Relaxed point defects in MgB9N (R-3m)

Each is one defect in a periodic cell, named by the atoms that it adds and removes. Nearby atoms may have rearranged, and its site needn't be the most stable one. Unless it was free, the lattice is the bulk crystal's, which may come from another functional.

One interstitial Al atom (AlB198Mg22N22, charge +1), relaxed in r2SCAN:
243
Lattice="-10.9556 3.1626 -6.6623 2.7389 -11.0692 -6.6623 -2.7389 -1.5813 13.3247" pbc="T T T"
B -8.219 -6.872 -11.982
B -4.615 -8.976 -10.718
B -8.215 -5.744 -10.716
B -9.084 -4.234 -10.713
Mg -8.23 -7.908 -9.413
B -5.5 -8.474 -9.286
B -9.08 -5.244 -9.266
B -7.339 -5.246 -9.272
B -8.212 -3.734 -9.271
B -5.478 -7.368 -8.034
B -4.579 -5.852 -8.041
B -6.364 -5.844 -8.026
B -8.245 -2.59 -8.029
B -9.124 -1.061 -8.044
N -2.723 -7.935 -7.359
N -8.213 -7.913 -7.317
N -5.503 -3.177 -7.194
B -2.732 -9.412 -6.997
B -9.487 -7.161 -6.968
B -6.923 -7.201 -6.988
B -4.004 -7.212 -7.027
B -1.451 -7.177 -6.993
B -5.449 -4.732 -7.027
B -9.701 -2.397 -6.991
B -6.824 -2.354 -7.03
B -5.463 -8.053 -6.372
B -3.977 -5.547 -6.369
B -9.705 -0.706 -6.378
B -1.278 -10.239 -6.348
B 1.282 -10.224 -6.346
B 0.002 -8.008 -6.345
B -9.483 -5.477 -6.308
B -6.908 -5.542 -6.337
B -8.255 -3.213 -6.34
N -5.476 -9.519 -6.015
N 0 -9.488 -6.008
N -2.736 -4.765 -6.011
N -8.155 -4.709 -5.937
B -4.537 -6.953 -5.36
B -8.288 -0.458 -5.369
B -2.724 -10.057 -5.311
B -6.332 -6.905 -5.314
B -10.055 -6.832 -5.294
B -0.882 -6.844 -5.315
B -5.358 -5.46 -5.266
Al -6.183 -3.571 -5.327
B -9.147 -2.033 -5.317
B -7.407 -1.914 -5.27
B -10.075 2.668 -5.323
B -8.219 -8.921 -4.054
B -3.577 -7.475 -4.079
B -4.682 -2.705 -4.059
B -8.266 0.629 -4.091
B -9.105 2.128 -4.053
B -2.693 -8.95 -4.038
B -9.069 -7.402 -4.047
B -7.323 -7.431 -4.05
B -1.853 -7.416 -4.05
B -10.098 -2.628 -4.049
Mg -5.467 -9.526 -3.927
Mg -0.011 -9.505 -3.926
Mg -2.76 -4.856 -3.899
B -5.139 -4.506 -3.889
B -6.472 -2.202 -3.889
Mg -11 0.011 -3.935
Mg -5.587 0.03 -3.897
Mg -8.356 -4.825 -3.76
Mg -0.013 -6.319 -2.754
B -6.377 -3.684 -2.767
Mg -5.358 -6.466 -2.688
Mg -2.802 -1.615 -2.747
Mg -8.282 -1.411 -2.69
B -9.084 -8.421 -2.614
B -7.334 -8.419 -2.609
B -3.593 -8.428 -2.61
B -1.845 -8.427 -2.599
B -8.207 -6.922 -2.6
B -2.73 -6.923 -2.607
B -4.611 -3.71 -2.577
B -0.891 -3.67 -2.614
B -10.097 -3.647 -2.598
B -10.965 -2.145 -2.606
B -5.514 -2.145 -2.578
B -9.106 1.083 -2.623
B -7.367 1.085 -2.614
B -10.082 -8.969 -1.363
B -6.353 -8.977 -1.354
B -4.584 -8.98 -1.352
B -8.214 -5.766 -1.359
B -9.1 -4.229 -1.358
B -7.319 -4.227 -1.403
B -1.871 -4.233 -1.352
B -10.078 0.508 -1.353
B -6.366 0.49 -1.355
B -4.594 0.487 -1.357
B 0.016 -10.504 -1.336
B -0.866 -8.971 -1.334
B 0.909 -8.967 -1.332
B -2.75 -5.769 -1.345
B -3.637 -4.213 -1.315
B -5.461 -1.053 -1.318
B -10.964 -1.021 -1.349
N -10.957 -6.32 -0.669
N -0.006 -6.321 -0.66
N -2.737 -1.583 -0.655
N -5.474 -6.326 -0.637
N -8.217 -1.581 -0.637
B -4.017 -10.326 -0.322
B -1.444 -10.324 -0.308
B -10.961 -7.801 -0.329
B -5.473 -7.808 -0.312
B 0.014 -7.801 -0.308
B -9.671 -5.582 -0.329
B -6.759 -5.575 -0.341
B -4.195 -5.582 -0.305
B -1.295 -5.579 -0.319
B -8.207 -3.068 -0.34
B -2.745 -3.062 -0.306
B -6.927 -0.851 -0.309
B -9.506 -0.846 -0.313
B -4.019 -0.85 -0.308
B -1.459 -0.834 -0.324
B -10.958 1.672 -0.317
B 0.007 -11.166 0.335
B -9.505 -8.638 0.306
B -6.932 -8.646 0.315
B -4.017 -8.649 0.324
B -1.444 -8.642 0.334
B -8.216 -6.418 0.308
B -2.737 -6.421 0.33
B -9.669 -3.906 0.311
B -6.754 -3.902 0.299
B -4.192 -3.903 0.343
B -1.298 -3.895 0.316
B -10.963 -1.683 0.319
B -5.47 -1.684 0.341
B -0.009 -1.664 0.31
B -9.507 0.825 0.319
B -6.922 0.824 0.318
N -8.217 -7.902 0.641
N -10.956 -3.166 0.648
N -0.021 -3.145 0.642
N -2.733 -7.906 0.669
N -5.477 -3.166 0.673
B -6.369 -9.997 1.346
B -4.594 -10.002 1.349
B -9.1 -5.253 1.342
B -7.33 -5.252 1.334
B -8.213 -3.722 1.334
B -0.887 -0.501 1.349
B -0.874 -9.993 1.365
B -5.477 -8.469 1.351
B 0.015 -8.456 1.367
B -3.622 -5.252 1.366
B -1.853 -5.249 1.357
B -2.738 -3.719 1.366
B -11.851 -0.517 1.351
B -10.079 -0.516 1.353
B -6.353 -0.515 1.362
B -4.584 -0.515 1.36
B -10.961 1.016 1.353
B -3.616 -10.574 2.606
B -1.874 -10.57 2.607
B -5.48 -7.328 2.6
B 0.01 -7.319 2.618
B -10.076 -5.817 2.608
B -6.354 -5.821 2.596
B -4.611 -5.818 2.615
B -0.879 -5.821 2.61
B -8.215 -2.592 2.595
B -2.733 -2.584 2.622
B -9.086 -1.082 2.602
B -7.341 -1.085 2.614
B -3.604 -1.074 2.618
B -1.866 -1.073 2.614
Mg -8.23 -7.926 2.715
Mg -10.984 -3.153 2.722
Mg -5.47 -3.162 2.748
Mg -2.742 -7.9 2.756
Mg -5.447 -9.5 3.882
Mg -0.053 -9.522 3.917
Mg -8.202 -4.734 3.898
Mg -2.731 -4.749 3.913
Mg -10.984 0.026 3.876
Mg -5.458 -0.009 3.922
B -6.356 -6.836 4.036
B -9.095 -2.086 4.035
B -1.879 -11.576 4.052
B -2.745 -10.068 4.05
B -4.616 -6.83 4.052
B -0.88 -6.819 4.052
B -5.494 -5.324 4.055
B -7.355 -2.097 4.054
B -3.611 -2.08 4.062
B -1.87 -2.08 4.066
B -8.217 -0.584 4.055
B -2.731 -0.571 4.067
B -0.894 -12.133 5.305
B -2.739 -8.932 5.305
B -3.63 -7.401 5.305
B -1.859 -7.397 5.304
B -5.491 -4.193 5.315
B -6.376 -2.656 5.316
B -4.602 -2.656 5.314
B -0.891 -2.651 5.317
B -10.097 -2.622 5.279
B -8.212 0.557 5.307
N -2.748 -4.746 6.001
N -10.966 0.028 5.962
N -5.469 -0.001 6.01
B -1.285 -8.745 6.335
B -2.743 -6.23 6.334
B -4.031 -4.009 6.346
B -1.463 -4.004 6.342
B -5.483 -1.484 6.349
B -10.986 -1.444 6.291
B -9.672 0.749 6.328
B -12.251 0.758 6.323
B -6.912 -3.99 6.363
B -4.187 -7.078 6.977
B -1.285 -7.068 6.974
B -5.48 -4.854 6.996
B -9.531 -2.254 6.952
B -6.944 -2.317 6.996
B -4.031 -2.326 6.99
B -1.462 -2.326 6.988
B -8.218 -0.089 6.977
N -8.234 -1.569 7.314
N -2.744 -1.581 7.331
B -1.85 -8.418 8.011
B -2.741 -6.887 8.006
B -6.378 -3.681 8.035
B -4.606 -3.68 8.021
B -5.489 -2.145 8.022
B -2.762 -5.752 9.262
B -3.627 -4.243 9.271
B -1.885 -4.245 9.265
B -5.484 -1.011 9.271
Mg -2.77 -1.602 9.42
B -1.889 -5.253 10.696
B -2.755 -3.743 10.713
B -6.356 -0.514 10.711
B -2.749 -2.598 11.964

One interstitial F atom (B72FMg8N8, charge -1), relaxed in r2SCAN:
89
Lattice="-5.4778 -3.1626 6.6623 0 6.3252 6.6623 -5.4778 3.1626 -6.6623" pbc="T T T"
B -6.36 2.678 -5.315
B -4.592 2.676 -5.321
B -5.47 4.213 -5.322
B -7.344 2.097 -4.06
B -3.61 2.115 -4.063
B -5.477 5.354 -4.064
Mg -5.461 3.264 -2.754
N -5.475 3.177 -0.672
B -5.475 1.697 -0.338
B -6.76 3.921 -0.323
B -4.194 3.931 -0.331
B -9.5 0.857 0.304
B -6.933 0.854 0.308
B -4.024 0.862 0.303
B -1.452 0.859 0.305
B -8.218 3.081 0.305
B -2.741 3.096 0.328
B -6.761 5.592 0.309
B -4.195 5.602 0.302
B -5.481 7.826 0.316
N -8.217 1.597 0.637
N -2.739 1.602 0.627
N -5.48 6.345 0.65
B -6.361 -0.487 1.347
B -4.593 -0.484 1.347
B -5.485 1.05 1.342
B -9.086 4.25 1.339
B -7.343 4.25 1.336
B -3.664 4.267 1.331
B -1.812 4.267 1.331
B -8.216 5.784 1.334
B -2.739 5.779 1.344
B -3.611 -1.066 2.605
B -7.346 -1.048 2.598
B -5.479 2.191 2.599
B -9.977 3.65 2.615
B -6.455 3.654 2.617
B -4.727 3.722 2.559
B -0.751 3.724 2.563
B -8.218 6.911 2.597
B -2.74 6.938 2.58
Mg -2.73 1.447 2.69
Mg -8.218 1.718 2.715
Mg -5.512 6.272 2.73
F -2.735 3.191 3.327
Mg -5.486 0.096 3.908
Mg -8.222 4.642 3.926
B -8.216 -0.549 4.046
B -9.977 2.705 4.024
B -6.454 2.708 4.026
B -5.478 4.17 4.042
Mg -2.793 4.932 3.96
B -7.346 7.41 4.044
B -3.612 7.428 4.038
B -2.737 -0.575 4.06
B -4.725 2.637 4.08
B -0.749 2.64 4.082
B -8.216 0.578 5.308
B -2.738 0.581 5.298
B -9.089 2.111 5.306
B -7.346 2.111 5.303
B -3.665 2.093 5.312
B -1.812 2.093 5.309
B -5.482 5.31 5.302
B -6.362 6.846 5.299
B -4.594 6.845 5.295
N -5.478 0.016 5.99
N -8.216 4.764 6.005
N -2.739 4.759 6.017
B -5.476 -1.466 6.324
B -6.761 0.771 6.329
B -4.194 0.756 6.342
B -8.215 3.28 6.338
B -2.736 3.264 6.313
B -9.501 5.505 6.332
B -6.931 5.502 6.337
B -4.023 5.503 6.341
B -1.454 5.5 6.34
B -6.761 2.442 6.963
B -4.193 2.428 6.976
B -5.477 4.663 6.981
N -5.476 3.182 7.315
Mg -5.481 3.095 9.399
B -5.472 1.006 10.704
B -3.61 4.248 10.707
B -7.345 4.266 10.7
B -5.472 2.147 11.962
B -6.363 3.683 11.959
B -4.594 3.684 11.957

One interstitial F atom (B72FMg8N8, charge +1), loosely relaxed in r2SCAN:
89
Lattice="-5.4778 -3.1626 6.6623 0 6.3252 6.6623 -5.4778 3.1626 -6.6623" pbc="T T T"
B -6.37 2.668 -5.313
B -4.605 2.674 -5.314
B -5.493 4.21 -5.319
B -7.363 2.095 -4.068
B -3.617 2.088 -4.084
B -5.551 5.321 -4.026
Mg -5.455 3.01 -2.751
B -6.241 5.585 -2.492
N -5.493 3.163 -0.673
B -4.209 3.907 -0.354
B -5.487 1.688 -0.328
B -6.778 3.893 -0.316
B -6.949 0.846 0.31
B -4.035 0.85 0.314
B -1.465 0.845 0.301
B -9.512 0.859 0.318
B -8.241 3.064 0.319
B -2.758 3.063 0.253
B -6.775 5.584 0.324
B -4.201 5.584 0.294
B -5.486 7.819 0.326
N -2.75 1.588 0.621
N -5.484 6.329 0.628
N -8.228 1.587 0.655
B -1.853 4.231 1.2
B -6.38 -0.503 1.344
B -5.495 1.032 1.341
B -9.128 4.232 1.349
B -7.354 4.23 1.349
B -3.621 4.233 1.314
B -8.234 5.766 1.348
B -2.739 5.762 1.312
B -4.618 -0.498 1.362
B -0.916 3.695 2.413
B -7.362 -1.078 2.586
B -3.622 -1.071 2.608
B -5.488 2.169 2.584
B -10.123 3.727 2.636
B -6.353 3.667 2.576
B -4.612 3.667 2.564
B -8.237 6.91 2.595
B -2.745 6.905 2.564
Mg -8.189 1.567 2.728
Mg -2.774 1.569 2.708
Mg -5.579 6.392 2.668
F -1.714 4.17 3.664
Mg -5.473 0.009 3.894
Mg -8.065 4.803 3.911
B -8.233 -0.573 4.02
B -10.063 2.649 4.012
B -6.357 2.669 4.019
B -4.616 2.665 4.031
B -5.492 4.171 4.025
B -7.357 7.41 4.042
B -3.623 7.415 4.025
B -2.745 -0.574 4.054
Mg -3.276 5.054 4.116
B -10.694 4.193 4.173
B -2.756 0.549 5.312
B -8.238 0.567 5.254
B -9.11 2.098 5.282
B -7.349 2.108 5.25
B -3.626 2.1 5.289
B -1.861 2.065 5.336
B -5.491 5.305 5.305
B -6.373 6.841 5.301
B -4.606 6.843 5.303
N -5.488 0.005 5.965
N -8.226 4.756 5.991
N -2.756 4.754 6.079
B -6.778 0.753 6.249
B -5.489 -1.471 6.322
B -4.212 0.745 6.326
B -8.227 3.271 6.309
B -2.742 3.269 6.341
B -9.499 5.507 6.346
B -6.947 5.49 6.337
B -1.466 5.485 6.343
B -4.035 5.492 6.388
B -6.77 2.436 6.918
B -4.204 2.424 6.965
B -5.496 4.649 6.979
N -5.489 3.166 7.288
Mg -5.477 3.209 9.375
B -7.358 4.246 10.695
B -3.615 4.248 10.718
B -5.456 2.157 12.002
B -6.371 3.669 11.95
B -4.594 3.691 11.972

One interstitial Cl atom (B72ClMg8N8, charge -1), loosely relaxed in r2SCAN:
89
Lattice="-5.4778 -3.1626 6.6623 0 6.3252 6.6623 -5.4778 3.1626 -6.6623" pbc="T T T"
B -6.43 2.692 -5.393
B -4.523 2.698 -5.393
B -5.471 4.189 -5.348
B -5.467 5.366 -4.121
Cl -5.484 1.613 -3.365
Mg -5.057 3.642 -2.547
N -5.465 3.168 -0.619
B -5.466 1.669 -0.358
B -6.765 3.903 -0.367
B -4.184 3.922 -0.301
B -6.766 5.596 0.228
B -6.929 0.832 0.288
B -4.011 0.836 0.302
B -9.495 0.864 0.25
B -1.458 0.861 0.258
B -8.218 3.073 0.272
B -2.736 3.085 0.308
B -4.185 5.615 0.293
B -5.481 7.848 0.282
N -8.211 1.598 0.605
N -2.736 1.604 0.633
N -5.485 6.349 0.552
B -6.335 -0.501 1.315
B -4.604 -0.508 1.309
B -5.471 1.025 1.314
B -7.339 4.241 1.302
B -9.103 4.256 1.303
B -3.616 4.274 1.344
B -1.851 4.262 1.326
B -8.228 5.784 1.296
B -2.721 5.808 1.332
B -8.923 -1.009 2.511
B -2.023 -1.037 2.513
B -10.09 3.704 2.548
Mg -5.919 5.913 2.491
B -7.17 -1.087 2.611
B -3.767 -1.131 2.584
Mg -8.015 1.466 2.648
B -5.468 2.149 2.575
B -6.366 3.638 2.583
B -4.615 3.664 2.575
B -0.873 3.699 2.575
B -8.254 6.913 2.569
B -2.692 6.959 2.585
Mg -2.641 1.436 2.711
Mg -5.43 -0.17 3.917
Mg -8.397 4.852 3.926
Mg -2.846 4.925 3.874
B -8.177 -0.562 4.012
B -2.785 -0.606 3.997
B -10.062 2.725 3.999
B -6.341 2.652 4.033
B -4.602 2.657 4.007
B -0.859 2.693 4.005
B -5.483 4.154 4.039
B -7.508 7.363 4.069
B -3.454 7.391 4.068
B -1.852 2.082 5.241
B -2.749 0.547 5.25
B -8.201 0.57 5.284
B -9.091 2.116 5.282
B -7.327 2.1 5.28
B -3.619 2.094 5.255
B -5.476 5.329 5.267
B -6.422 6.822 5.308
B -4.518 6.825 5.315
N -2.735 4.752 5.95
N -5.478 0.021 5.984
N -8.214 4.758 5.976
B -5.472 -1.463 6.314
B -6.758 0.761 6.315
B -4.191 0.757 6.299
B -8.211 3.282 6.311
B -2.734 3.271 6.274
B -9.497 5.524 6.291
B -6.931 5.493 6.329
B -4.014 5.494 6.326
B -1.459 5.519 6.281
B -6.757 2.436 6.945
B -4.191 2.432 6.928
B -5.477 4.655 6.932
N -5.47 3.172 7.261
Mg -5.52 3.34 9.332
B -3.779 4.273 10.633
B -5.487 1.046 10.67
B -7.183 4.32 10.658
B -5.478 2.167 11.932
B -6.345 3.7 11.935
B -4.615 3.692 11.93

One interstitial Cl atom (B72ClMg8N8, charge +1), loosely relaxed in r2SCAN:
89
Lattice="-5.4778 -3.1626 6.6623 0 6.3252 6.6623 -5.4778 3.1626 -6.6623" pbc="T T T"
B -6.354 2.629 -5.36
B -5.478 4.161 -5.357
B -7.342 2.067 -4.102
B -5.52 5.342 -4.098
Cl -3.821 3.382 -3.329
Mg -6.037 3.398 -2.54
N -5.462 3.164 -0.596
B -5.467 1.677 -0.319
B -6.753 3.901 -0.287
B -4.172 3.9 -0.285
B -5.518 7.785 0.199
B -9.511 0.821 0.264
B -6.934 0.828 0.305
B -4.017 0.84 0.319
B -1.457 0.833 0.303
B -8.223 3.053 0.277
B -6.759 5.579 0.312
B -4.189 5.584 0.322
B -2.716 3.078 0.419
N -8.227 1.565 0.587
N -5.485 6.321 0.61
N -2.732 1.576 0.667
B -4.617 8.875 1.144
B -6.348 -0.529 1.339
B -4.586 -0.512 1.334
B -9.105 4.229 1.343
B -8.218 5.763 1.344
B -5.486 1.014 1.354
B -7.338 4.232 1.356
B -3.624 4.245 1.39
B -1.856 4.272 1.412
B -2.746 5.775 1.363
B -3.593 8.237 2.25
Mg -8.158 2.146 2.544
B -3.61 -1.075 2.576
B -5.486 2.16 2.609
B -10.09 3.654 2.601
B -6.341 3.679 2.627
B -4.617 3.673 2.62
B -0.875 3.7 2.624
B -8.221 6.91 2.583
Mg -2.881 1.614 2.706
Mg -5.458 6.409 2.696
B -2.769 6.849 2.659
Mg -5.56 0.027 3.947
Mg -2.74 4.68 3.921
Mg -8.181 4.874 3.931
B -2.762 -0.578 4.02
B -0.861 2.657 4.043
B -7.348 7.411 4.035
B -6.337 2.649 4.085
B -10.085 2.708 4.078
B -4.614 2.665 4.06
B -5.481 4.17 4.067
B -3.523 7.263 4.115
B -8.062 -0.667 4.375
B -2.74 0.561 5.293
B -9.081 2.078 5.336
B -7.316 2.076 5.342
B -3.621 2.091 5.303
B -1.852 2.09 5.305
B -5.482 5.297 5.308
B -6.354 6.841 5.292
B -4.589 6.818 5.31
B -8.109 0.531 5.493
N -5.472 0.004 6.033
N -8.216 4.735 5.975
N -2.752 4.732 5.991
B -9.525 5.474 6.218
B -5.483 -1.487 6.32
B -4.193 0.736 6.335
B -8.213 3.259 6.341
B -2.737 3.259 6.337
B -6.937 5.481 6.326
B -4.024 5.479 6.331
B -1.477 5.482 6.296
B -6.721 0.767 6.445
B -6.75 2.442 7.012
B -4.192 2.419 6.972
B -5.474 4.642 6.972
N -5.462 3.168 7.315
B -7.273 5.112 9.206
Mg -5.433 3.146 9.383
B -7.293 4.231 10.65
B -5.51 1.026 10.68
B -3.615 4.252 10.683
B -5.511 2.159 11.892
B -6.369 3.681 11.943
B -4.606 3.679 11.913

One interstitial Cl atom (B72ClMg8N8, charge +3), loosely relaxed in r2SCAN:
89
Lattice="-5.4778 -3.1626 6.6623 0 6.3252 6.6623 -5.4778 3.1626 -6.6623" pbc="T T T"
B -6.389 2.656 -5.28
B -4.596 2.677 -5.265
B -5.509 4.183 -5.317
B -7.374 2.086 -4.05
B -3.625 2.101 -4.049
B -5.549 5.229 -3.993
Mg -5.493 2.988 -2.717
B -6.235 5.622 -2.512
B -5.359 7.16 -2.156
N -5.516 3.158 -0.65
B -4.242 3.903 -0.354
B -5.499 1.68 -0.321
B -6.779 3.899 -0.314
B -2.813 3.028 0.224
B -6.952 0.84 0.306
B -4.044 0.837 0.311
B -1.479 0.841 0.322
B -9.506 0.864 0.339
B -8.237 3.059 0.299
B -6.784 5.593 0.335
B -4.215 5.577 0.313
B -5.485 7.797 0.416
N -8.224 1.594 0.634
N -2.767 1.575 0.617
N -5.492 6.316 0.673
B -1.931 4.165 1.162
B -6.388 -0.51 1.344
B -5.502 1.024 1.347
B -9.134 4.233 1.317
B -3.648 4.215 1.314
B -2.754 5.754 1.319
B -4.616 -0.504 1.355
B -7.355 4.237 1.35
B -8.25 5.766 1.365
B -9.999 3.451 2.493
B -7.361 -1.085 2.609
B -3.621 -1.059 2.622
B -5.501 2.167 2.587
B -6.374 3.668 2.585
B -4.631 3.656 2.567
B -8.254 6.904 2.616
B -2.781 6.911 2.577
Mg -8.09 1.49 2.702
Mg -2.771 1.594 2.703
Mg -5.646 6.329 2.719
Cl -1.014 4.869 3.317
Mg -5.428 0.128 3.927
Mg -8.245 4.759 3.944
B -8.252 -0.572 4.036
B -9.999 2.658 3.974
B -6.368 2.665 4.034
B -4.622 2.675 4.029
B -5.523 4.168 4.028
B -3.625 7.395 4.038
B -2.76 -0.571 4.063
Mg -3.31 4.981 4.097
B -7.372 7.411 4.058
B -8.269 0.557 5.25
B -2.762 0.563 5.297
B -9.115 2.1 5.3
B -7.354 2.099 5.266
B -3.637 2.102 5.281
B -1.867 2.1 5.328
B -5.502 5.308 5.293
B -6.383 6.84 5.302
B -4.611 6.841 5.304
B -10.889 5.315 5.488
N -5.496 -0.01 5.975
N -8.229 4.748 6.031
N -2.751 4.747 6.061
B -6.782 0.723 6.233
B -5.492 -1.486 6.336
B -4.222 0.747 6.312
B -8.237 3.265 6.328
B -6.95 5.484 6.335
B -2.753 3.272 6.355
B -9.463 5.514 6.425
B -4.037 5.489 6.368
B -1.473 5.49 6.379
B -6.788 2.421 6.932
B -5.503 4.644 6.941
B -4.227 2.423 6.953
N -5.506 3.158 7.248
B -6.288 0.3 8.802
Mg -5.433 3.751 9.215
B -3.62 4.239 10.743
B -7.362 4.266 10.73
B -6.375 3.661 11.991
B -4.596 3.666 11.997

One interstitial Cl atom (B72ClMg8N8, charge +5), loosely relaxed in r2SCAN:
89
Lattice="-5.4778 -3.1626 6.6623 0 6.3252 6.6623 -5.4778 3.1626 -6.6623" pbc="T T T"
B -6.373 2.645 -5.343
B -5.483 4.183 -5.342
B -7.355 2.087 -4.096
B -5.495 5.317 -4.073
Mg -6.027 3.387 -2.568
B -2.573 2.392 -2.117
N -5.481 3.176 -0.579
B -5.475 1.705 -0.3
B -6.762 3.922 -0.298
B -4.207 3.913 -0.278
B -5.542 7.765 0.224
B -6.961 0.849 0.283
B -1.466 0.837 0.317
B -9.505 0.855 0.259
B -4.035 0.861 0.344
B -8.236 3.073 0.277
B -6.776 5.591 0.309
B -4.209 5.59 0.314
B -2.756 3.05 0.422
N -8.23 1.591 0.56
N -5.488 6.328 0.583
N -2.739 1.579 0.669
B -4.635 8.918 1.157
B -6.397 -0.493 1.312
B -9.112 4.244 1.346
B -8.229 5.781 1.345
B -2.762 5.777 1.332
B -4.609 -0.499 1.353
B -5.502 1.038 1.371
B -7.338 4.245 1.354
B -3.644 4.248 1.386
B -1.855 4.262 1.403
Mg -8.139 2.17 2.55
B -3.619 -1.064 2.582
B -5.506 2.17 2.618
B -10.077 3.662 2.609
B -6.347 3.7 2.624
B -4.623 3.681 2.613
B -0.879 3.676 2.608
B -8.22 6.919 2.59
Mg -2.887 1.58 2.72
Mg -5.535 6.299 2.694
B -2.78 6.8 2.67
Cl -9.186 0.098 3.32
Mg -8.143 4.871 3.926
B -2.769 -0.562 4.023
Mg -5.429 0.04 3.951
B -0.876 2.648 4.037
Mg -2.751 4.522 3.96
B -7.343 7.43 4.024
B -10.079 2.672 4.055
B -6.35 2.669 4.079
B -4.624 2.672 4.053
B -5.488 4.184 4.065
B -3.464 7.183 4.164
B -2.751 0.569 5.29
B -9.099 2.095 5.322
B -7.321 2.095 5.326
B -3.636 2.11 5.301
B -1.862 2.105 5.3
B -5.484 5.32 5.294
B -6.367 6.861 5.274
B -4.596 6.871 5.333
B -8.145 0.562 5.488
N -8.219 4.741 5.975
N -2.765 4.751 6.024
N -5.477 0.009 6.061
B -9.485 5.489 6.223
B -5.479 -1.468 6.329
B -4.196 0.757 6.336
B -8.21 3.269 6.328
B -2.746 3.276 6.344
B -6.947 5.503 6.302
B -1.492 5.493 6.322
B -6.695 0.775 6.421
B -4.026 5.495 6.351
B -4.206 2.433 6.965
B -6.753 2.455 6.986
B -5.49 4.65 6.957
N -5.474 3.187 7.284
B -9.002 5.01 8.762
B -7.228 5.01 9.146
Mg -5.279 3.061 9.348
B -7.24 4.222 10.635
B -5.488 1.015 10.7
B -3.615 4.26 10.695
B -5.509 2.154 11.905
B -4.599 3.695 11.919
B -6.364 3.696 11.973

One interstitial Cl atom (B72ClMg8N8, atomic moments summing to 0.7 μB), loosely relaxed in r2SCAN:
89
Lattice="-5.4778 -3.1626 6.6623 0 6.3252 6.6623 -5.4778 3.1626 -6.6623" pbc="T T T"
B -6.414 2.693 -5.409
B -4.529 2.704 -5.414
B -5.472 4.195 -5.357
B -7.453 2.119 -4.148
B -5.466 5.367 -4.126
Cl -5.473 1.602 -3.368
Mg -5.098 3.662 -2.537
N -5.468 3.164 -0.616
B -6.763 3.903 -0.365
B -5.47 1.67 -0.344
B -4.187 3.92 -0.302
B -9.498 0.872 0.239
B -6.763 5.598 0.225
B -6.929 0.832 0.307
B -4.013 0.839 0.31
B -1.459 0.867 0.256
B -8.216 3.072 0.271
B -2.74 3.084 0.304
B -4.187 5.615 0.288
B -5.48 7.848 0.265
N -5.483 6.354 0.542
N -8.214 1.596 0.604
N -2.737 1.604 0.633
B -6.332 -0.51 1.337
B -4.595 -0.512 1.322
B -5.469 1.023 1.327
B -7.337 4.239 1.304
B -9.099 4.254 1.301
B -3.622 4.272 1.342
B -1.855 4.259 1.324
B -8.221 5.781 1.298
B -2.727 5.804 1.329
B -8.946 -0.999 2.492
B -10.086 3.703 2.545
Mg -5.867 5.871 2.467
B -7.219 -1.078 2.606
B -3.701 -1.109 2.573
B -5.466 2.147 2.582
B -6.366 3.628 2.584
B -4.615 3.661 2.579
B -0.871 3.698 2.568
B -8.246 6.904 2.573
B -2.699 6.953 2.575
Mg -8.068 1.538 2.658
Mg -2.648 1.489 2.712
Mg -5.433 -0.082 3.903
Mg -8.356 4.802 3.923
Mg -2.832 4.869 3.871
B -8.182 -0.55 4.01
B -2.773 -0.599 4.008
B -10.062 2.73 3.998
B -6.342 2.652 4.037
B -4.602 2.658 4.014
B -0.858 2.696 4.003
B -5.484 4.151 4.046
B -7.483 7.353 4.089
B -3.497 7.398 4.069
B -1.85 2.084 5.241
B -8.208 0.575 5.284
B -2.744 0.551 5.254
B -9.092 2.118 5.28
B -7.329 2.102 5.281
B -3.617 2.096 5.259
B -5.478 5.322 5.277
B -6.419 6.813 5.333
B -4.536 6.823 5.329
N -2.736 4.751 5.949
N -5.48 0.026 5.976
N -8.214 4.759 5.977
B -5.477 -1.454 6.303
B -6.761 0.762 6.313
B -4.192 0.757 6.298
B -8.212 3.284 6.312
B -2.733 3.272 6.278
B -9.499 5.524 6.274
B -6.93 5.483 6.343
B -4.013 5.488 6.328
B -1.459 5.516 6.273
B -6.759 2.435 6.946
B -4.19 2.431 6.931
B -5.473 4.647 6.943
N -5.47 3.166 7.269
Mg -5.518 3.266 9.344
B -3.731 4.27 10.639
B -5.486 1.047 10.663
B -7.249 4.301 10.672
B -5.481 2.169 11.918
B -6.356 3.704 11.923
B -4.619 3.702 11.908
